Relaxed surfaces of Y3Cu2Ga (P-3m1)

Miller indices refer to the conventional cell with roughly a = 5.0 Å, c = 12.2 Å. A slab's termination, or an adsorbate's site, needn't be the most stable one. Unless it was free, the lattice is the bulk crystal's, which may come from another functional.

A (0001) slab with O added as an adsorbate (8 Cu, 4 Ga, 1 O and 12 Y atoms), relaxed in RPBE with the first 17 atoms held:
25
Lattice="5.0358 0 0 0 8.7222 0 0 0 27.6372" pbc="T T F"
Cu 0 0.024 6.935
Y 2.518 7.25 7.445
Y 0 2.922 7.49
Ga 2.518 1.443 8.251
Ga 0 5.826 8.333
Y 2.518 4.341 9.53
Y 0 0.014 9.625
Cu 0 2.936 10.503
Cu 2.518 7.238 10.473
Y 2.518 1.462 11.597
Y 0 5.807 11.608
Cu 2.518 4.351 12.505
Cu 0 0.01 12.632
Y 0 2.899 13.54
Y 2.518 7.276 13.529
Cu 2.518 1.425 14.634
Cu 0 5.845 14.664
Y 2.513 4.276 15.498
Y 0.014 0.065 15.724
Ga 2.465 7.15 16.724
Ga 0.029 3.07 16.76
O 4.795 1.14 17.644
Y 2.651 1.381 17.733
Y 4.979 5.837 17.722
Cu 2.444 4.343 18.171

A (0001) slab with CO added as an adsorbate (1 C, 8 Cu, 4 Ga, 1 O and 12 Y atoms), relaxed in RPBE with the first 17 atoms held:
26
Lattice="5.0358 0 0 0 8.7222 0 0 0 27.6372" pbc="T T F"
Cu 0 0.024 6.935
Y 2.518 7.25 7.445
Y 0 2.922 7.49
Ga 2.518 1.443 8.251
Ga 0 5.826 8.333
Y 2.518 4.341 9.53
Y 0 0.014 9.625
Cu 0 2.936 10.503
Cu 2.518 7.238 10.473
Y 2.518 1.462 11.597
Y 0 5.807 11.608
Cu 2.518 4.351 12.505
Cu 0 0.01 12.632
Y 0 2.899 13.54
Y 2.518 7.276 13.529
Cu 2.518 1.425 14.634
Cu 0 5.845 14.664
Y 2.495 4.292 15.572
Y 5.023 0.079 15.773
Ga 2.456 7.166 16.509
Ga 4.991 3.109 16.891
Y 2.379 1.319 17.929
Y 4.992 6.052 17.868
C 0.608 8.477 17.928
Cu 2.464 4.366 18.224
O 1.114 8.547 19.139

A (0001) slab with CO added as an adsorbate (1 C, 8 Cu, 4 Ga, 1 O and 12 Y atoms), relaxed in RPBE with the first 17 atoms held:
26
Lattice="5.0358 0 0 0 8.7222 0 0 0 27.6372" pbc="T T F"
Cu 0 0.024 6.935
Y 2.518 7.25 7.445
Y 0 2.922 7.49
Ga 2.518 1.443 8.251
Ga 0 5.826 8.333
Y 2.518 4.341 9.53
Y 0 0.014 9.625
Cu 0 2.936 10.503
Cu 2.518 7.238 10.473
Y 2.518 1.462 11.597
Y 0 5.807 11.608
Cu 2.518 4.351 12.505
Cu 0 0.01 12.632
Y 0 2.899 13.54
Y 2.518 7.276 13.529
Cu 2.518 1.425 14.634
Cu 0 5.845 14.664
Y 2.509 4.207 15.578
Y 5.023 0.185 15.798
Ga 2.483 7.104 16.519
Ga 5.023 3.044 16.967
Y 5.013 6.006 17.719
Y 2.5 1.101 18.006
C 0.155 0.498 18.07
Cu 2.503 4.26 18.207
O 0.646 0.636 19.267

A (0001) slab (8 Cu, 4 Ga and 12 Y atoms), relaxed in RPBE with the first 17 atoms held:
24
Lattice="5.0358 0 0 0 8.7222 0 0 0 27.6372" pbc="T T F"
Cu 0 0.024 6.935
Y 2.518 7.25 7.445
Y 0 2.922 7.49
Ga 2.518 1.443 8.251
Ga 0 5.826 8.333
Y 2.518 4.341 9.53
Y 0 0.014 9.625
Cu 0 2.936 10.503
Cu 2.518 7.238 10.473
Y 2.518 1.462 11.597
Y 0 5.807 11.608
Cu 2.518 4.351 12.505
Cu 0 0.01 12.632
Y 0 2.899 13.54
Y 2.518 7.276 13.529
Cu 2.518 1.425 14.634
Cu 0 5.845 14.664
Y 2.518 4.343 15.516
Y 5.034 0.022 15.607
Ga 2.513 7.258 16.805
Ga 0.001 2.919 16.889
Y 2.519 1.431 17.646
Y 5.03 5.839 17.694
Cu 2.511 4.331 18.205

A (0001) slab with H added as an adsorbate (8 Cu, 4 Ga, 1 H and 12 Y atoms), relaxed in RPBE with the first 17 atoms held:
25
Lattice="5.0358 0 0 0 8.7222 0 0 0 27.6372" pbc="T T F"
Cu 0 0.024 6.935
Y 2.518 7.25 7.445
Y 0 2.922 7.49
Ga 2.518 1.443 8.251
Ga 0 5.826 8.333
Y 2.518 4.341 9.53
Y 0 0.014 9.625
Cu 0 2.936 10.503
Cu 2.518 7.238 10.473
Y 2.518 1.462 11.597
Y 0 5.807 11.608
Cu 2.518 4.351 12.505
Cu 0 0.01 12.632
Y 0 2.899 13.54
Y 2.518 7.276 13.529
Cu 2.518 1.425 14.634
Cu 0 5.845 14.664
Y 2.518 4.369 15.488
Y 0 8.7 15.644
Ga 0 2.9 16.766
Ga 2.518 7.244 16.834
Y 0 5.749 17.708
Y 2.518 1.541 17.775
Cu 2.518 4.271 18.29
H 2.518 3.056 19.42

A (0001) slab with H added as an adsorbate (8 Cu, 4 Ga, 1 H and 12 Y atoms), relaxed in RPBE with the first 17 atoms held:
25
Lattice="5.0358 0 0 0 8.7222 0 0 0 27.6372" pbc="T T F"
Cu 0 0.024 6.935
Y 2.518 7.25 7.445
Y 0 2.922 7.49
Ga 2.518 1.443 8.251
Ga 0 5.826 8.333
Y 2.518 4.341 9.53
Y 0 0.014 9.625
Cu 0 2.936 10.503
Cu 2.518 7.238 10.473
Y 2.518 1.462 11.597
Y 0 5.807 11.608
Cu 2.518 4.351 12.505
Cu 0 0.01 12.632
Y 0 2.899 13.54
Y 2.518 7.276 13.529
Cu 2.518 1.425 14.634
Cu 0 5.845 14.664
Y 2.526 4.282 15.531
Y 0.026 0.083 15.661
Ga 2.77 7.136 16.596
Ga 5.011 2.97 17.021
Y 2.439 1.311 17.675
Y 0.2 5.976 17.712
H 0.838 8.27 17.715
Cu 2.76 4.286 18.191

A (0001) slab with H added as an adsorbate (8 Cu, 4 Ga, 1 H and 12 Y atoms), relaxed in RPBE with the first 17 atoms held:
25
Lattice="5.0358 0 0 0 8.7222 0 0 0 27.6372" pbc="T T F"
Cu 0 0.024 6.935
Y 2.518 7.25 7.445
Y 0 2.922 7.49
Ga 2.518 1.443 8.251
Ga 0 5.826 8.333
Y 2.518 4.341 9.53
Y 0 0.014 9.625
Cu 0 2.936 10.503
Cu 2.518 7.238 10.473
Y 2.518 1.462 11.597
Y 0 5.807 11.608
Cu 2.518 4.351 12.505
Cu 0 0.01 12.632
Y 0 2.899 13.54
Y 2.518 7.276 13.529
Cu 2.518 1.425 14.634
Cu 0 5.845 14.664
Y 2.518 4.285 15.541
Y 0 0.083 15.683
Ga 2.518 7.159 16.582
Ga 0 3 17.038
Y 2.518 1.338 17.681
Y 0 6.006 17.736
H 0 8.284 17.848
Cu 2.518 4.276 18.201

A (0001) slab with H added as an adsorbate (8 Cu, 4 Ga, 1 H and 12 Y atoms), relaxed in RPBE with the first 17 atoms held:
25
Lattice="5.0358 0 0 0 8.7222 0 0 0 27.6372" pbc="T T F"
Cu 0 0.024 6.935
Y 2.518 7.25 7.445
Y 0 2.922 7.49
Ga 2.518 1.443 8.251
Ga 0 5.826 8.333
Y 2.518 4.341 9.53
Y 0 0.014 9.625
Cu 0 2.936 10.503
Cu 2.518 7.238 10.473
Y 2.518 1.462 11.597
Y 0 5.807 11.608
Cu 2.518 4.351 12.505
Cu 0 0.01 12.632
Y 0 2.899 13.54
Y 2.518 7.276 13.529
Cu 2.518 1.425 14.634
Cu 0 5.845 14.664
Y 2.518 4.339 15.482
Y 0 0.042 15.626
Ga 2.518 7.269 16.713
Ga 0 2.998 16.954
Y 2.518 1.461 17.649
Y 0 5.843 17.893
Cu 2.518 4.324 18.259
H 2.518 5.396 19.444

A (0001) slab with CH3 added as an adsorbate (1 C, 8 Cu, 4 Ga, 3 H and 12 Y atoms), relaxed in RPBE with the first 17 atoms held:
28
Lattice="5.0358 0 0 0 8.7222 0 0 0 27.6372" pbc="T T F"
Cu 0 0.024 6.935
Y 2.518 7.25 7.445
Y 0 2.922 7.49
Ga 2.518 1.443 8.251
Ga 0 5.826 8.333
Y 2.518 4.341 9.53
Y 0 0.014 9.625
Cu 0 2.936 10.503
Cu 2.518 7.238 10.473
Y 2.518 1.462 11.597
Y 0 5.807 11.608
Cu 2.518 4.351 12.505
Cu 0 0.01 12.632
Y 0 2.899 13.54
Y 2.518 7.276 13.529
Cu 2.518 1.425 14.634
Cu 0 5.845 14.664
Y 2.517 4.366 15.516
Y 5.035 8.704 15.637
Ga 5.034 2.893 16.742
Ga 2.517 7.266 16.844
Y 5.034 5.753 17.681
Y 2.516 1.539 17.8
Cu 2.516 4.232 18.357
C 2.507 2.817 19.978
H 1.606 2.195 20.178
H 3.405 2.194 20.189
H 2.503 3.568 20.783
